Relaxed surfaces of Li2SbBiO6 (P2/c)

Miller indices refer to the conventional cell with roughly a = 5.0 Å, b = 8.8 Å, c = 5.3 Å, beta = 90.2°. A slab's termination, or an adsorbate's site, needn't be the most stable one. Unless it was free, the lattice is the bulk crystal's, which may come from another functional.

A (11-1) slab (8 Bi, 16 Li, 48 O and 8 Sb atoms), relaxed in r2SCAN:
80
Lattice="7.3546 0 0 -3.4478 9.4711 0 0 0 27.3803" pbc="T T F"
O 0.671 2.623 7.343
Li 2.619 2.787 7.443
Bi -0.347 4.641 7.453
O 2.638 0.909 7.808
O 1.992 6.961 7.77
O -2.024 5.992 7.985
O 6.219 0.526 8.301
Sb 0.833 0.985 8.363
O 0.882 6.239 8.427
Li 4.237 0.766 8.697
O -2.638 8.527 8.887
O 3.227 3.743 8.998
Li -0.869 7.6 8.953
O -1.096 3.838 9.244
Sb 2.787 8.189 9.245
O 0.837 8.471 9.681
Bi 4.693 5.195 9.751
O 1.008 1.708 10.167
O 3.118 6.543 10.257
Li 0.896 6.07 10.374
Li 6.276 2.362 10.543
O 4.228 1.492 10.631
O -1.162 6.387 10.712
Bi 2.688 2.906 10.829
O 2.874 9.17 11.049
O 1.31 4.471 11.291
O 4.193 4.249 11.533
Sb 0.954 9.205 11.542
Li 0.667 0.433 11.785
O -0.998 8.97 11.869
O 0.956 7.29 12.2
Li 2.729 6.385 12.253
O -0.654 2.438 12.416
Sb -1.002 7.061 12.548
O 2.169 2.328 12.749
O 4.42 6.99 12.992
Bi 0.755 3.874 13.186
O 4.591 0.383 13.391
O -0.788 5.288 13.425
Li 4.464 4.663 13.477
Li 2.432 0.772 13.904
O 0.329 0.147 13.956
O 2.304 5.052 13.989
Bi 6.141 1.561 14.194
O -0.972 7.916 14.388
O 4.727 3.107 14.631
Sb 4.45 7.845 14.832
O 0.195 2.997 14.964
Li 0.719 8.521 15.127
O 2.492 7.616 15.18
O 4.446 5.937 15.511
Li -1.126 5.002 15.596
O 2.702 1.186 15.847
Sb 2.493 5.701 15.838
O 5.585 0.964 16.089
O 0.573 5.737 16.332
Bi 4.208 2.529 16.552
O 2.668 3.943 16.749
O -2.745 8.519 16.669
Li 0.62 3.073 16.838
Li 2.552 8.836 17.007
O 0.33 8.364 17.123
O 5.887 3.728 17.213
Bi 2.202 0.24 17.629
O 2.611 6.435 17.7
O 0.637 1.598 18.136
Sb 0.661 6.718 18.136
O 3.669 1.692 18.382
Li 4.316 7.306 18.428
O -1.269 6.38 18.493
Li 2.659 4.669 18.684
Sb -1.292 4.45 19.017
O 2.565 8.667 18.953
O 0.677 4.91 19.079
O -1.883 8.914 19.396
O 4.257 4.526 19.572
O 1.456 7.945 19.61
Bi -0.112 0.794 19.927
Li 4.276 2.649 19.937
O 6.225 2.813 20.037

A (110) slab (6 Bi, 12 Li, 36 O and 6 Sb atoms), relaxed in r2SCAN with the first 24 atoms held:
60
Lattice="5.292 0 0 -0.1377 10.0782 0 0 0 27.5109" pbc="T T F"
Li 3.9 2.608 11.548
O 3.005 4.921 11.621
Li 1.185 7.817 11.644
O 2.117 9.97 11.695
O 4.901 1.108 12.383
O 0.359 6.215 12.353
Bi 1.254 4.261 12.483
Sb 3.831 9.394 12.536
O 2.183 2.419 12.909
O 2.972 7.66 12.937
Sb 1.323 0.684 13.31
Bi 3.9 5.817 13.363
O 4.796 3.863 13.493
O 0.254 8.97 13.463
O 3.037 0.108 14.151
Li 3.969 2.261 14.202
O 2.15 5.157 14.225
Li 1.254 7.471 14.298
O 0.463 1.235 15.003
O 4.829 6.402 15.161
Li 4.038 0.166 15.866
O 3.142 2.48 15.94
Li 1.323 5.375 15.963
O 2.255 7.528 16.014
O 2.295 2.334 7.432
Li 3.558 4.622 7.563
O 5.08 8.529 7.592
Bi 0.995 6.721 7.711
O 4.827 3.264 7.846
Sb 3.802 1.669 8.478
O 1.959 4.807 8.54
O 4.494 6.027 8.547
O 2.878 10.027 8.662
Sb 1.202 3.097 8.959
Bi 3.777 8.137 9.14
O 0.269 1.297 9.252
O 1.698 7.64 9.507
Li 1.198 9.858 9.847
O 2.885 2.54 9.957
Li 3.939 4.801 9.996
O 0.299 3.706 10.63
O 4.745 8.787 10.894
O 0.455 3.76 16.574
O 4.885 8.744 16.696
Bi 1.378 1.861 16.777
Sb 3.953 6.946 16.904
O 2.326 -0.001 17.135
O 3.07 5.235 17.278
Sb 1.336 8.352 17.578
Bi 4.023 3.385 17.748
O 4.962 1.387 17.876
O 0.374 6.581 17.852
Li 3.86 9.778 18.445
O 3.015 7.836 18.463
O 2.223 2.694 18.551
Li 1.161 4.834 18.587
O 0.471 9.218 19.287
O 5.015 3.827 19.409
Li 0.695 2.141 19.678
O 1.379 0.094 19.827

A (12-1) slab (8 Bi, 16 Li, 48 O and 8 Sb atoms), relaxed in r2SCAN with the first 32 atoms held:
80
Lattice="7.3546 0 0 0.4591 11.3105 0 0 0 25.551" pbc="T T F"
O 1.153 1.264 10.772
O 6.04 3.269 10.755
O 6.834 10.419 11.203
O 4.248 0.864 11.263
Li 6.378 1.452 11.333
Li 6.607 7.259 11.456
Bi 4.654 4.659 11.641
Sb 4.884 10.23 11.574
O 4.881 8.209 11.705
O 2.933 9.906 11.834
Bi 2.701 2.146 11.898
Sb 2.93 7.884 11.966
Li 1.206 10.856 12.083
Li 0.977 5.353 12.206
O 3.107 5.94 12.276
O 0.98 7.696 12.336
O 1.314 3.535 12.784
O 6.201 5.54 12.767
O 4.087 3.296 13.078
O 6.715 1.256 13.23
O 2.134 1.016 13.524
O 5.06 10.322 13.54
O 2.927 8.166 13.972
O 0.8 9.922 14.032
Li 2.93 10.509 14.101
Li 2.701 5.005 14.225
Sb 0.977 7.977 14.342
Bi 0.747 2.406 14.41
O 0.974 5.956 14.474
O 6.381 7.653 14.602
Sb 6.378 5.631 14.734
Bi 6.607 11.203 14.666
O 5.487 9.018 6.841
O 6.417 9.819 7.084
O 7.063 5.824 7.692
O 4.896 3.476 8.045
O 2.81 5.998 7.975
O 2.767 1.167 8.185
O 0.714 3.055 8.393
Li 3.045 4.008 8.396
Li 4.557 1.667 8.565
O 6.397 0.771 8.846
Sb 1.037 1.201 8.83
O 1.408 10.456 8.823
Bi 1.19 6.704 8.867
Bi 6.454 4.303 8.988
Li 4.176 6.899 8.958
Li 3.054 9.661 9.216
Sb 6.868 10.108 9.235
O 7.131 8.188 9.39
O 4.911 9.987 9.555
O 5.192 5.8 10.039
O 2.687 7.844 10.004
O 0.575 5.429 10.3
O 3.163 3.575 10.504
Li 4.74 8.754 14.75
Li 4.495 2.827 14.85
O 6.527 3.698 15.061
O 4.402 5.614 15.146
O 2.426 3.355 15.459
O 4.799 1.163 15.688
O 0.274 1.038 15.834
O 5.957 9.897 16.091
O 1.072 8.035 16.328
O 3.213 10.318 16.414
Li 6.36 8.196 16.705
O 6.455 5.767 16.751
Li 0.96 6.205 16.897
Li 6.489 3.65 17.115
Sb 4.428 5.841 17.089
Bi 4.358 0.008 17.379
Sb 2.514 3.406 17.4
O 2.524 5.446 17.466
O 4.52 3.935 17.584
O 4.572 7.626 17.557
Li 0.864 1.109 17.725
Bi 2.055 9.273 17.805
O 2.871 1.622 17.926
O 0.725 3.266 17.92
O 0.67 10.689 18.11

A (111) slab (8 Bi, 16 Li, 48 O and 8 Sb atoms), relaxed in r2SCAN:
80
Lattice="7.1538 0 0 3.3409 9.5094 0 0 0 28.4276" pbc="T T F"
O 3.692 8.029 7.159
Li 3.921 6.213 7.629
O 5.794 6.124 7.768
O 8.054 7.778 7.85
Li 5.585 8.148 7.782
Sb 9.593 9.013 8.145
O 5.017 0.907 8.401
O 2.427 5.312 8.442
O 0.543 0.937 8.569
Bi 7.545 5.949 8.631
Li 6.081 2.405 9.201
O 7.521 3.866 9.26
Bi 2.379 3.629 9.731
O 5.809 8.654 9.743
O 4.445 3.64 9.936
Li 4.045 0.576 10.006
O 10.06 8.456 9.987
Sb 0.938 0.344 10.365
O 2.411 1.719 10.533
O 7.573 6.542 10.624
O 6.72 1.551 11.075
Li 2.751 6.982 11.146
O 4.715 6.415 11.183
Sb 6.176 7.697 11.439
O 2.46 4.709 11.483
O 7.559 9.105 11.887
Bi 4.515 4.504 11.96
O 4.836 9.067 12.101
O 6.523 4.216 12.334
Li 8.065 5.408 12.404
Li 2.918 1.316 12.692
O 4.393 2.532 12.688
Bi 6.415 2.175 13.024
O 9.468 7.133 13.021
O 6.743 7.038 13.22
O 1.291 2.12 13.495
Sb 8.109 8.472 13.687
O 6.21 0.291 13.941
O 4.281 5.182 13.953
Li 4.555 9.288 14.024
Li 6.411 5.483 14.404
O 3.345 0.078 14.475
O 8.57 4.97 14.487
Sb 2.858 6.298 14.741
O 6.334 3.141 14.933
O 4.223 7.732 15.207
Bi 1.211 3.086 15.403
O 8.653 7.637 15.406
O 3.233 2.728 15.74
Li 4.708 3.944 15.736
Li 10.055 9.362 16.024
O 1.102 1.044 16.094
O 6.13 5.704 16.326
Bi 3.111 0.757 16.467
O 3.408 5.666 16.54
O 5.166 0.552 16.945
Sb 4.79 7.074 16.989
O 6.252 8.355 17.245
Li 8.216 7.788 17.282
O 8.06 3.71 17.353
O 3.394 8.228 17.804
O 5.215 3.542 17.895
Sb 6.688 4.917 18.063
Li 3.58 4.685 18.422
O 8.061 6.314 18.441
O 3.181 1.62 18.491
Bi 5.247 1.632 18.697
O 5.158 6.116 18.685
O 7.258 1.394 19.167
Li 1.545 2.856 19.227
Bi 3.422 8.821 19.796
O 7.083 4.324 19.859
O 2.609 4.354 20.026
O 8.54 9.458 19.985
Sb 8.528 5.757 20.282
Li 5.382 6.623 20.646
O 2.913 6.992 20.578
O 5.173 8.646 20.66
Li 7.045 8.557 20.799
O 7.275 6.741 21.269
